Relaxed point defects in Ga3NaLi2Mg6Te12 (I-42m)

Each is one defect in a periodic cell, named by the atoms that it adds and removes. Nearby atoms may have rearranged, and its site needn't be the most stable one. Unless it was free, the lattice is the bulk crystal's, which may come from another functional.

Li in place of one Te atom (Ga12Li9Mg24Na4Te47, charge +3), relaxed in r2SCAN+rVV10:
96
Lattice="0 13.0262 0 13.0262 0 0 3.2566 3.2566 -18.2732" pbc="T T T"
Ga 9.71 3.273 -18.262
Ga 3.272 9.715 -18.263
Na 13.202 13.203 -18.055
Na 6.332 6.333 -17.784
Te 11.266 11.269 -16.859
Te 11.279 4.816 -16.845
Te 8.321 8.321 -16.78
Te 4.817 11.281 -16.846
Te 15.208 15.202 -16.664
Te 14.862 8.224 -16.597
Te 8.216 14.861 -16.599
Mg 12.971 3.356 -15.276
Mg 9.837 6.57 -15.273
Mg 6.574 9.842 -15.273
Mg 12.987 9.815 -15.304
Mg 3.355 12.964 -15.272
Mg 9.818 12.996 -15.305
Li 3.728 3.718 -14.868
Mg 15.491 7.43 -13.994
Mg 7.421 15.479 -13.99
Te 8.002 5.108 -13.774
Te 11.552 8.029 -13.651
Te 5.101 8.053 -13.735
Te 14.583 11.521 -13.74
Te 8.032 11.562 -13.652
Te 11.523 14.592 -13.74
Te 14.552 4.861 -13.512
Te 4.851 14.545 -13.502
Li 9.963 3.52 -12.361
Li 9.78 9.782 -12.287
Li 3.495 9.982 -12.328
Ga 13.039 13.042 -12.226
Ga 12.931 6.472 -12.055
Ga 6.572 6.58 -12.117
Ga 6.474 12.932 -12.05
Li 3.222 3.228 -11.865
Te 14.694 8.1 -10.958
Te 8.105 14.701 -10.963
Te 11.468 11.47 -10.847
Te 5.008 5.011 -10.749
Te 8.142 8.132 -10.74
Te 14.528 14.525 -10.671
Te 11.443 4.957 -10.601
Te 4.968 11.445 -10.586
Mg 13.069 9.807 -9.281
Mg 9.806 13.071 -9.282
Mg 6.56 3.294 -9.2
Mg 3.293 6.56 -9.197
Mg 13.019 3.208 -9.072
Mg 9.737 6.574 -9.074
Mg 6.584 9.726 -9.073
Mg 3.211 13.02 -9.069
Te 4.85 1.727 -7.668
Te 1.725 4.849 -7.669
Te 11.402 8.264 -7.655
Te 8.266 11.399 -7.656
Te 11.265 1.676 -7.57
Te 8.188 4.831 -7.574
Te 4.831 8.188 -7.573
Te 1.677 11.265 -7.57
Ga 3.306 3.306 -6.23
Li 13.017 6.497 -6.193
Ga 9.819 9.818 -6.22
Li 6.497 13.016 -6.197
Ga 9.72 3.255 -6.132
Li 6.505 6.504 -6.074
Ga 3.256 9.721 -6.131
Li 12.986 12.984 -6.137
Te 1.724 1.724 -4.84
Te 8.265 8.264 -4.773
Te 8.112 1.723 -4.709
Te 4.791 4.792 -4.683
Te 11.293 4.829 -4.724
Te 1.724 8.112 -4.709
Te 4.83 11.294 -4.724
Te 11.303 11.303 -4.658
Mg 13.113 3.319 -3.284
Mg 3.321 13.116 -3.286
Mg 9.751 6.555 -3.155
Mg 12.96 9.581 -3.227
Mg 6.555 9.751 -3.158
Mg 9.58 12.958 -3.226
Mg 6.412 3.215 -3.067
Mg 3.212 6.408 -3.066
Te 11.443 1.554 -1.814
Te 1.562 11.44 -1.816
Te 5.008 7.995 -1.655
Te 7.998 5.006 -1.649
Te 11.497 7.98 -1.471
Te 7.975 11.497 -1.47
Te 4.855 1.516 -1.436
Te 1.513 4.854 -1.434
Ga 12.727 12.721 -0.733
Ga 6.51 6.511 -0.14
Na 9.841 3.357 -0.041
Na 3.359 9.836 -0.048

Li in place of one Te atom (Ga12Li9Mg24Na4Te47, charge -1), relaxed in r2SCAN+rVV10:
96
Lattice="0 13.0262 0 13.0262 0 0 3.2566 3.2566 -18.2732" pbc="T T T"
Na 13.232 6.548 -18.264
Ga 9.692 9.692 -18.268
Na 12.971 12.968 -18.259
Ga 9.646 3.346 -18.228
Ga 3.35 9.649 -18.23
Na 5.909 5.905 -17.85
Te 14.86 14.863 -16.919
Te 11.29 4.805 -16.775
Te 8.122 8.123 -16.838
Te 4.808 11.295 -16.781
Te 11.168 11.168 -16.657
Te 15.113 8.099 -16.536
Te 8.093 15.109 -16.539
Li 3.514 3.466 -15.706
Mg 13.074 3.229 -15.305
Mg 13.157 9.684 -15.263
Mg 3.227 13.073 -15.308
Mg 9.683 13.157 -15.264
Mg 9.796 6.575 -15.233
Mg 6.572 9.797 -15.236
Mg 6.26 3.895 -14.986
Mg 3.886 6.246 -14.993
Te 14.658 4.963 -13.711
Te 11.538 8.084 -13.656
Te 8.083 11.537 -13.657
Te 14.598 11.505 -13.694
Te 11.504 14.598 -13.695
Te 4.963 14.661 -13.715
Te 8.226 5.1 -13.46
Te 5.093 8.219 -13.472
Li 9.836 3.223 -12.17
Li 3.286 3.288 -12.175
Ga 13.06 6.489 -12.219
Li 3.223 9.83 -12.175
Li 9.815 9.816 -12.233
Ga 13.036 13.037 -12.238
Ga 6.488 13.06 -12.222
Ga 6.67 6.676 -12.067
Te 5.034 5.036 -10.768
Te 14.596 8.073 -10.758
Te 11.492 11.494 -10.757
Te 8.07 14.598 -10.761
Te 14.583 14.584 -10.757
Te 11.518 4.943 -10.727
Te 4.937 11.52 -10.732
Te 8.196 8.2 -10.603
Mg 6.522 3.285 -9.192
Mg 3.285 6.525 -9.192
Mg 13.038 9.781 -9.177
Mg 9.777 13.04 -9.179
Mg 13.037 3.225 -9.14
Mg 9.845 6.511 -9.128
Mg 6.508 9.852 -9.13
Mg 3.223 13.037 -9.139
Te 4.813 1.731 -7.629
Te 11.324 1.68 -7.553
Te 1.73 4.816 -7.631
Te 8.225 4.821 -7.607
Te 4.822 8.23 -7.608
Te 11.362 8.24 -7.567
Te 8.234 11.367 -7.567
Te 1.679 11.325 -7.55
Li 13.053 6.498 -6.178
Li 6.495 13.055 -6.174
Ga 3.281 3.285 -6.148
Ga 9.745 3.251 -6.127
Li 6.53 6.534 -6.137
Ga 3.249 9.743 -6.125
Ga 9.763 9.768 -6.123
Li 13.004 13.007 -6.008
Te 1.745 1.746 -4.704
Te 8.138 1.727 -4.695
Te 4.835 4.834 -4.695
Te 11.303 4.85 -4.736
Te 1.727 8.134 -4.694
Te 8.214 8.214 -4.66
Te 4.849 11.3 -4.736
Te 11.261 11.264 -4.61
Mg 12.992 3.284 -3.16
Mg 3.283 12.992 -3.163
Mg 6.449 3.251 -3.053
Mg 3.252 6.446 -3.053
Mg 9.756 6.485 -3.084
Mg 13.018 9.658 -3.116
Mg 6.486 9.754 -3.084
Mg 9.657 13.019 -3.111
Te 11.493 1.486 -1.759
Te 1.478 11.5 -1.766
Te 4.855 1.579 -1.484
Te 1.582 4.853 -1.481
Te 8.005 4.981 -1.515
Te 11.566 7.884 -1.489
Te 4.981 8.003 -1.517
Te 7.883 11.564 -1.486
Ga 0.421 0.426 -0.134
Na 3.286 9.977 -0.004

Li in place of one Te atom (Ga12Li9Mg24Na4Te47, charge -3), relaxed in r2SCAN+rVV10:
96
Lattice="0 13.0262 0 13.0262 0 0 3.2566 3.2566 -18.2732" pbc="T T T"
Ga 9.275 3.866 -18.265
Na 6.481 13.265 -17.852
Te 4.9 4.696 -16.796
Te 14.796 8.123 -16.783
Te 8.317 8.182 -16.825
Te 14.82 14.761 -16.762
Te 4.742 11.147 -16.675
Te 11.383 11.223 -16.707
Te 11.438 4.804 -16.595
Te 8.471 14.813 -16.406
Mg 3.322 6.391 -15.236
Mg 9.875 6.509 -15.192
Mg 6.572 9.629 -15.224
Mg 13.114 9.682 -15.188
Mg 3.227 12.959 -15.2
Mg 6.553 3.159 -15.091
Mg 13.114 3.265 -15.141
Mg 9.811 12.884 -15.085
Te 8.085 4.995 -13.601
Te 4.984 7.974 -13.622
Te 11.502 8.088 -13.552
Te 8.066 11.318 -13.557
Te 14.592 11.431 -13.572
Te 4.923 14.474 -13.572
Te 11.576 14.5 -13.592
Te 14.69 4.911 -13.513
Li 9.81 3.21 -12.26
Ga 13.049 6.483 -12.16
Li 3.305 9.714 -12.233
Ga 6.539 6.474 -12.111
Li 9.793 9.724 -12.056
Ga 6.507 12.918 -12.144
Ga 13.068 12.998 -12.079
Li 3.307 3.168 -12.041
Te 14.587 8.104 -10.763
Te 8.084 14.54 -10.786
Te 5.023 4.895 -10.651
Te 11.474 4.926 -10.723
Te 4.967 11.329 -10.689
Te 8.061 8.057 -10.624
Te 11.455 11.467 -10.633
Te 14.635 14.501 -10.592
Mg 3.167 6.441 -9.238
Mg 6.551 3.136 -9.053
Mg 13.074 3.277 -9.099
Mg 9.757 6.455 -9.104
Mg 12.989 9.701 -9.128
Mg 9.666 12.996 -9.092
Mg 6.522 9.73 -8.99
Mg 3.329 12.91 -9.046
Te 11.265 1.719 -7.665
Te 5.002 1.438 -7.564
Te 1.721 4.833 -7.618
Te 1.692 11.189 -7.561
Te 8.189 4.817 -7.498
Te 4.778 8.03 -7.518
Te 11.257 8.22 -7.533
Te 8.111 11.392 -7.389
Li 13.066 6.497 -6.234
Li 12.884 12.933 -6.25
Ga 9.866 3.28 -6.061
Ga 3.215 9.63 -6.075
Ga 9.746 9.82 -6.053
Li 6.668 6.641 -5.975
Li 3.56 5.746 -5.821
Ga 3.855 3.039 -5.594
Li 6.467 13.24 -5.591
Te 1.469 1.708 -5.024
Te 11.428 4.901 -4.669
Te 1.717 8.064 -4.594
Te 4.668 11.206 -4.647
Te 11.311 11.332 -4.591
Te 8.275 2.058 -4.504
Te 8.235 8.321 -4.51
Mg 5.45 4.403 -3.607
Mg 2.929 13.083 -3.427
Mg 13.166 3.258 -3.174
Mg 9.771 6.467 -3.064
Mg 13.026 9.702 -3.06
Mg 9.676 13.141 -3.098
Mg 3.603 6.637 -2.952
Te 4.985 1.763 -2.94
Mg 6.502 9.942 -2.946
Te 7.738 5.041 -1.779
Te 11.62 1.518 -1.588
Te 1.706 4.969 -1.555
Te 1.553 11.495 -1.566
Te 11.546 7.94 -1.473
Te 7.791 11.892 -1.537
Te 5.017 8.298 -1.24
Na 3.714 2.816 -0.388
Na 9.597 3.272 -0.23
Na 9.604 9.95 -0.207
Ga 0.079 6.361 -0.032
Ga 6.558 6.562 -0.016
Ga 0.043 13.014 -0.041

Li in place of one Te atom (Ga12Li9Mg24Na4Te47, charge +2, atomic moments summing to 0.4 μB), relaxed in r2SCAN+rVV10:
96
Lattice="0 13.0262 0 13.0262 0 0 3.2566 3.2566 -18.2732" pbc="T T T"
Na 6.14 6.138 -17.865
Te 8.206 8.207 -16.86
Te 14.722 8.267 -16.814
Te 11.206 11.205 -16.784
Te 8.263 14.719 -16.82
Te 14.873 14.875 -16.782
Te 11.213 4.735 -16.712
Te 4.737 11.216 -16.712
Li 3.432 3.433 -15.274
Mg 9.787 6.606 -15.256
Mg 6.607 9.789 -15.257
Mg 12.975 3.235 -15.229
Mg 13.009 9.816 -15.245
Mg 3.236 12.978 -15.23
Mg 9.815 13.01 -15.248
Mg 7.147 2.776 -14.611
Mg 2.774 7.151 -14.603
Te 14.601 4.899 -13.599
Te 8.107 5.086 -13.612
Te 5.086 8.11 -13.612
Te 11.531 8.059 -13.647
Te 8.06 11.532 -13.647
Te 14.568 11.483 -13.638
Te 4.899 14.602 -13.6
Te 11.479 14.568 -13.637
Li 9.854 3.335 -12.2
Li 9.783 9.783 -12.212
Li 3.334 9.858 -12.2
Ga 13.012 13.014 -12.156
Ga 6.521 6.522 -12.062
Ga 12.984 6.533 -12.092
Ga 6.534 12.985 -12.092
Li 3.259 3.259 -11.988
Te 14.642 8.089 -10.797
Te 8.089 14.642 -10.796
Te 4.971 4.972 -10.671
Te 11.491 4.952 -10.679
Te 8.105 8.102 -10.713
Te 4.954 11.491 -10.679
Te 11.46 11.461 -10.739
Te 14.562 14.561 -10.704
Mg 13.059 9.785 -9.182
Mg 9.785 13.059 -9.18
Mg 13.044 3.24 -9.098
Mg 6.549 3.263 -9.121
Mg 9.782 6.541 -9.116
Mg 3.262 6.55 -9.121
Mg 6.543 9.782 -9.119
Mg 3.241 13.042 -9.098
Te 4.837 1.71 -7.594
Te 11.313 1.704 -7.567
Te 1.71 4.837 -7.594
Te 8.225 4.836 -7.573
Te 4.838 8.225 -7.574
Te 11.37 8.239 -7.607
Te 1.705 11.31 -7.568
Te 8.238 11.369 -7.605
Ga 3.286 3.286 -6.167
Ga 9.806 9.805 -6.176
Ga 9.773 3.28 -6.123
Li 6.536 6.535 -6.1
Li 13.048 6.548 -6.134
Ga 3.282 9.771 -6.123
Li 6.547 13.047 -6.133
Li 13.04 13.038 -6.123
Te 1.736 1.736 -4.735
Te 8.208 1.739 -4.674
Te 4.819 4.818 -4.706
Te 11.338 4.848 -4.713
Te 1.741 8.206 -4.673
Te 8.262 8.26 -4.718
Te 4.848 11.337 -4.711
Te 11.336 11.335 -4.699
Mg 13.08 3.321 -3.184
Mg 13.038 9.768 -3.165
Mg 9.771 13.038 -3.165
Mg 3.319 13.079 -3.184
Mg 6.462 3.257 -3.1
Mg 3.258 6.46 -3.099
Mg 9.792 6.547 -3.145
Mg 6.55 9.792 -3.147
Te 11.566 1.545 -1.667
Te 1.542 11.567 -1.666
Te 8.013 5.03 -1.627
Te 5.036 8.009 -1.631
Te 11.587 8.001 -1.569
Te 8.004 11.585 -1.568
Te 4.908 1.576 -1.463
Te 1.576 4.908 -1.46
Ga 0.118 0.121 -0.162
Ga 6.482 0.041 -0.052
Na 9.702 3.175 -0.083
Ga 6.47 6.468 -0.105
Na 3.177 9.698 -0.094
Ga 0.042 6.484 -0.049
Na 9.765 9.761 -0.008

Li in place of one Ga atom (Ga11Li9Mg24Na4Te48, charge -1, atomic moments summing to 0.6 μB), relaxed in r2SCAN+rVV10:
96
Lattice="0 13.0262 0 13.0262 0 0 3.2566 3.2566 -18.2732" pbc="T T T"
Na 6.271 6.274 -18.143
Na 13.257 13.258 -18.083
Te 8.236 8.236 -16.81
Te 11.28 11.281 -16.799
Te 11.274 4.746 -16.708
Te 14.797 8.275 -16.702
Te 4.744 11.274 -16.707
Te 8.276 14.797 -16.7
Te 4.472 4.472 -16.445
Te 15.072 15.079 -16.44
Mg 9.769 6.543 -15.212
Mg 6.545 9.771 -15.212
Mg 12.994 9.769 -15.203
Mg 9.77 12.995 -15.202
Mg 6.532 3.229 -15.083
Mg 13.011 3.293 -15.079
Mg 3.229 6.533 -15.084
Mg 3.292 13.015 -15.082
Te 8.092 4.992 -13.603
Te 4.992 8.094 -13.605
Te 11.44 8.095 -13.598
Te 8.096 11.442 -13.596
Te 14.55 11.455 -13.606
Te 11.453 14.551 -13.601
Te 14.513 5.034 -13.505
Te 5.034 14.513 -13.505
Li 3.248 3.248 -12.207
Li 9.77 3.257 -12.16
Ga 6.528 6.53 -12.161
Li 3.255 9.772 -12.162
Ga 12.968 6.571 -12.088
Li 9.78 9.78 -12.126
Ga 6.57 12.969 -12.088
Ga 13.02 13.019 -12.15
Te 4.957 4.957 -10.76
Te 11.439 4.961 -10.675
Te 8.077 8.078 -10.708
Te 14.563 8.117 -10.676
Te 4.959 11.439 -10.676
Te 11.477 11.477 -10.685
Te 8.116 14.564 -10.675
Te 14.58 14.579 -10.723
Mg 6.505 3.255 -9.181
Mg 3.255 6.506 -9.181
Mg 13.011 3.234 -9.136
Mg 9.743 6.517 -9.12
Mg 6.518 9.745 -9.121
Mg 13.035 9.816 -9.083
Mg 3.234 13.01 -9.134
Mg 9.817 13.036 -9.084
Te 4.798 1.712 -7.623
Te 1.71 4.8 -7.625
Te 8.17 4.819 -7.591
Te 4.819 8.172 -7.592
Te 11.309 8.227 -7.594
Te 8.227 11.312 -7.595
Te 11.354 1.701 -7.498
Te 1.699 11.353 -7.496
Li 13.027 6.509 -6.228
Li 6.507 13.028 -6.228
Ga 3.261 3.263 -6.147
Ga 9.737 3.283 -6.128
Li 6.505 6.506 -6.095
Ga 3.283 9.737 -6.128
Ga 9.76 9.762 -6.117
Li 13.027 13.029 -5.93
Te 8.13 1.719 -4.756
Te 11.289 4.902 -4.76
Te 1.722 8.129 -4.756
Te 4.903 11.289 -4.76
Te 4.807 4.808 -4.682
Te 8.208 8.209 -4.675
Te 1.762 1.763 -4.645
Te 11.267 11.267 -4.632
Mg 12.941 3.307 -3.178
Mg 13.106 9.722 -3.161
Mg 3.307 12.942 -3.178
Mg 9.723 13.104 -3.16
Mg 6.483 3.241 -3.095
Mg 3.242 6.483 -3.093
Mg 9.777 6.544 -3.082
Mg 6.543 9.778 -3.082
Te 11.485 1.548 -1.768
Te 1.547 11.485 -1.768
Te 8.013 5.003 -1.569
Te 5.003 8.016 -1.568
Te 4.992 1.473 -1.536
Te 1.472 4.992 -1.536
Te 11.534 8.051 -1.522
Te 8.05 11.534 -1.522
Li 13.025 13.026 -0.335
Na 9.837 3.197 -0.054
Ga 6.503 6.504 -0.055
Na 3.196 9.839 -0.052
Ga 13.021 6.521 0
Ga 6.52 13.022 0.001

Mg in place of one Te atom (Ga12Li8Mg25Na4Te47, charge +2), relaxed in r2SCAN+rVV10:
96
Lattice="0 13.0262 0 13.0262 0 0 3.2566 3.2566 -18.2732" pbc="T T T"
Ga 3.584 3.583 -18.157
Na 6.054 6.055 -17.809
Te 8.173 8.173 -16.864
Te 14.705 8.29 -16.864
Te 8.289 14.704 -16.868
Te 14.76 14.762 -16.844
Te 11.212 4.725 -16.705
Te 4.727 11.215 -16.705
Te 11.167 11.168 -16.735
Mg 3.436 3.436 -15.446
Mg 12.938 3.147 -15.26
Mg 9.765 6.585 -15.265
Mg 6.587 9.767 -15.265
Mg 3.146 12.94 -15.26
Mg 13.032 9.811 -15.238
Mg 9.809 13.032 -15.24
Mg 7.031 2.881 -14.826
Mg 2.874 7.038 -14.814
Te 14.64 4.862 -13.698
Te 11.532 8.044 -13.669
Te 8.046 11.533 -13.668
Te 4.864 14.641 -13.699
Te 8.082 5.056 -13.627
Te 5.059 8.084 -13.626
Te 14.557 11.456 -13.594
Te 11.456 14.555 -13.596
Li 9.807 3.312 -12.213
Li 3.314 9.81 -12.211
Li 9.783 9.782 -12.223
Ga 6.506 6.506 -12.076
Ga 12.959 6.578 -12.064
Ga 6.581 12.961 -12.064
Ga 13.003 13.003 -12.13
Li 3.255 3.254 -12.022
Te 14.644 8.07 -10.768
Te 8.071 14.645 -10.765
Te 11.489 4.936 -10.71
Te 4.958 4.956 -10.678
Te 8.094 8.091 -10.732
Te 11.448 11.448 -10.72
Te 4.939 11.492 -10.711
Te 14.566 14.566 -10.705
Mg 13.044 9.772 -9.153
Mg 9.773 13.043 -9.151
Mg 13.047 3.245 -9.09
Mg 6.523 3.265 -9.088
Mg 3.265 6.522 -9.089
Mg 9.782 6.537 -9.121
Mg 6.539 9.781 -9.122
Mg 3.247 13.047 -9.09
Te 4.834 1.697 -7.56
Te 11.311 1.706 -7.573
Te 1.696 4.834 -7.561
Te 8.236 4.827 -7.569
Te 4.829 8.235 -7.571
Te 11.357 8.225 -7.584
Te 1.709 11.308 -7.575
Te 8.225 11.356 -7.583
Ga 3.267 3.267 -6.134
Ga 9.781 3.273 -6.101
Li 6.544 6.541 -6.101
Li 13.05 6.562 -6.085
Ga 3.275 9.779 -6.101
Ga 9.806 9.806 -6.143
Li 13.048 13.045 -6.125
Li 6.562 13.05 -6.085
Te 1.725 1.723 -4.697
Te 4.819 4.818 -4.711
Te 11.354 4.831 -4.689
Te 8.263 8.261 -4.692
Te 4.833 11.351 -4.689
Te 11.349 11.35 -4.687
Te 8.25 1.73 -4.625
Te 1.73 8.248 -4.626
Mg 6.464 3.26 -3.104
Mg 13.068 3.299 -3.121
Mg 3.26 6.463 -3.103
Mg 9.805 6.537 -3.141
Mg 6.541 9.804 -3.141
Mg 13.074 9.866 -3.091
Mg 3.3 13.066 -3.121
Mg 9.869 13.077 -3.088
Te 8.005 5.039 -1.621
Te 5.04 8.005 -1.623
Te 11.616 8.004 -1.598
Te 8.007 11.618 -1.598
Te 11.649 1.53 -1.528
Te 1.524 11.649 -1.532
Te 4.898 1.613 -1.446
Te 1.611 4.899 -1.445
Ga 6.486 0.064 -0.079
Na 9.684 3.169 -0.104
Ga 6.449 6.449 -0.093
Ga 0.064 6.487 -0.077
Na 3.168 9.687 -0.109
Na 9.651 9.651 -0.105

Mg in place of one Te atom (Ga12Li8Mg25Na4Te47, charge +4), relaxed in r2SCAN+rVV10:
96
Lattice="0 13.0262 0 13.0262 0 0 3.2566 3.2566 -18.2732" pbc="T T T"
Na 13.064 13.081 -18.223
Na 6.285 6.316 -17.751
Te 11.26 4.831 -16.87
Te 4.838 11.275 -16.87
Te 8.302 8.303 -16.807
Te 11.24 11.24 -16.807
Te 15.065 15.075 -16.799
Te 14.89 8.228 -16.586
Te 8.22 14.872 -16.607
Mg 12.882 3.333 -15.298
Mg 9.821 6.577 -15.294
Mg 6.57 9.819 -15.292
Mg 13.039 9.84 -15.3
Mg 3.336 12.905 -15.308
Mg 9.828 13.029 -15.296
Mg 3.383 3.4 -14.81
Mg 7.367 2.553 -14.075
Mg 15.515 7.397 -14.006
Te 5.128 7.994 -13.767
Te 8.112 5.115 -13.669
Te 11.558 8.046 -13.683
Te 8.045 11.543 -13.679
Te 14.606 11.52 -13.704
Te 11.522 14.582 -13.702
Te 14.516 4.835 -13.512
Te 4.841 14.543 -13.519
Li 3.553 9.965 -12.382
Li 9.984 3.471 -12.306
Li 9.802 9.789 -12.286
Ga 13.052 13.038 -12.2
Ga 6.603 6.594 -12.095
Ga 6.622 12.834 -11.952
Ga 12.829 6.607 -11.949
Li 3.236 3.24 -11.724
Te 14.723 8.109 -10.966
Te 8.11 14.709 -10.94
Te 11.473 11.468 -10.842
Te 5.032 5.031 -10.734
Te 8.15 8.169 -10.731
Te 11.449 4.963 -10.569
Te 4.963 11.446 -10.593
Te 14.526 14.523 -10.638
Mg 13.084 9.822 -9.271
Mg 9.824 13.075 -9.262
Mg 6.557 3.302 -9.171
Mg 3.308 6.561 -9.174
Mg 9.725 6.599 -9.056
Mg 13.044 3.223 -9.033
Mg 6.589 9.739 -9.047
Mg 3.225 13.033 -9.042
Te 4.859 1.734 -7.652
Te 1.741 4.865 -7.651
Te 11.414 8.277 -7.659
Te 11.262 1.701 -7.574
Te 8.184 4.85 -7.573
Te 4.842 8.194 -7.566
Te 1.695 11.264 -7.572
Te 8.274 11.416 -7.649
Ga 3.313 3.313 -6.213
Li 13.013 6.506 -6.194
Ga 9.828 9.826 -6.224
Li 6.498 13.015 -6.189
Li 12.985 12.989 -6.166
Ga 9.715 3.275 -6.134
Li 6.507 6.51 -6.055
Ga 3.264 9.722 -6.125
Te 1.717 1.723 -4.858
Te 8.278 8.274 -4.776
Te 8.106 1.748 -4.717
Te 4.797 4.798 -4.672
Te 11.298 4.841 -4.736
Te 1.737 8.113 -4.71
Te 4.832 11.302 -4.729
Te 11.315 11.319 -4.669
Mg 13.129 3.342 -3.311
Mg 12.967 9.585 -3.253
Mg 9.582 12.979 -3.261
Mg 3.334 13.14 -3.307
Mg 9.759 6.555 -3.168
Mg 6.56 9.763 -3.176
Mg 6.416 3.228 -3.054
Mg 3.226 6.42 -3.061
Te 11.433 1.597 -1.83
Te 1.588 11.44 -1.831
Te 5.032 8.003 -1.659
Te 8.017 5.012 -1.642
Te 11.538 7.954 -1.497
Te 7.945 11.552 -1.508
Te 4.822 1.55 -1.433
Te 1.536 4.84 -1.443
Ga 12.744 12.754 -0.836
Ga 6.512 6.504 -0.144
Na 3.383 9.837 -0.057
Ga 6.422 0.047 -0.016
Na 9.853 3.376 -0.011
Ga 0.043 6.437 -0.009

Mg in place of one Te atom (Ga12Li8Mg25Na4Te47, charge -2), relaxed in r2SCAN+rVV10:
96
Lattice="0 13.0262 0 13.0262 0 0 3.2566 3.2566 -18.2732" pbc="T T T"
Ga 9.255 3.839 -18.263
Ga 9.788 9.84 -18.24
Na 6.467 13.229 -17.89
Te 4.877 4.707 -16.79
Te 14.769 8.135 -16.809
Te 8.293 8.183 -16.824
Te 14.794 14.777 -16.793
Te 4.728 11.147 -16.665
Te 11.358 11.242 -16.682
Te 11.385 4.801 -16.615
Te 8.44 14.805 -16.445
Mg 13.085 3.271 -15.166
Mg 3.296 6.41 -15.248
Mg 9.852 6.515 -15.184
Mg 6.562 9.635 -15.208
Mg 13.104 9.691 -15.179
Mg 3.209 12.987 -15.218
Mg 6.538 3.158 -15.098
Mg 9.8 12.922 -15.063
Te 8.076 4.984 -13.596
Te 4.97 7.969 -13.627
Te 11.485 8.088 -13.552
Te 8.058 11.332 -13.556
Te 14.575 11.466 -13.583
Te 4.911 14.479 -13.575
Te 11.563 14.535 -13.574
Te 14.665 4.915 -13.54
Li 3.302 9.744 -12.281
Li 9.815 3.243 -12.226
Ga 13.044 6.484 -12.171
Li 3.283 3.178 -12.065
Ga 6.517 6.462 -12.119
Li 9.783 9.733 -12.053
Ga 6.49 12.919 -12.149
Ga 13.057 13.023 -12.072
Te 14.58 8.146 -10.817
Te 8.066 14.548 -10.797
Te 11.52 4.922 -10.682
Te 4.952 11.318 -10.698
Te 4.988 4.892 -10.642
Te 8.041 8.046 -10.634
Te 11.451 11.484 -10.632
Te 14.642 14.514 -10.569
Mg 3.157 6.508 -9.292
Mg 6.53 3.126 -9.068
Mg 9.765 6.462 -9.129
Mg 12.984 9.701 -9.146
Mg 9.663 13.019 -9.109
Mg 13.11 3.267 -9.029
Mg 6.512 9.723 -9.009
Mg 3.303 12.872 -9.048
Te 11.253 1.729 -7.633
Te 1.66 5.026 -7.586
Te 5.078 14.344 -7.577
Te 8.18 4.82 -7.532
Te 4.76 8.007 -7.491
Te 11.247 8.234 -7.543
Te 1.681 11.166 -7.544
Te 8.126 11.376 -7.42
Li 12.907 12.942 -6.251
Ga 9.837 3.306 -6.066
Li 12.992 6.609 -6.15
Li 6.824 6.766 -6.118
Ga 9.764 9.842 -6.061
Ga 3.199 9.624 -6.044
Mg 3.739 5.426 -5.734
Li 6.587 13.105 -5.653
Ga 4.081 2.758 -5.509
Te 1.532 1.77 -5.098
Te 11.406 4.904 -4.664
Te 4.669 11.216 -4.651
Te 11.292 11.382 -4.593
Te 8.192 2.116 -4.517
Te 1.699 8.094 -4.538
Te 8.259 8.356 -4.495
Mg 5.727 4.302 -3.62
Mg 2.868 13.055 -3.467
Mg 13.185 3.267 -3.209
Mg 9.788 6.498 -3.054
Mg 9.64 13.185 -3.096
Mg 12.992 9.753 -3.042
Te 4.941 1.744 -2.945
Mg 3.557 6.602 -2.931
Mg 6.493 9.947 -2.947
Te 7.755 5.088 -1.74
Te 11.634 1.533 -1.633
Te 1.546 11.514 -1.561
Te 1.694 4.945 -1.538
Te 11.544 7.964 -1.458
Te 7.773 11.903 -1.549
Te 5.009 8.263 -1.28
Na 3.7 2.791 -0.357
Na 9.592 3.231 -0.247
Na 9.558 9.953 -0.199
Ga 0.03 0.009 -0.045
Ga 0.071 6.377 -0.026
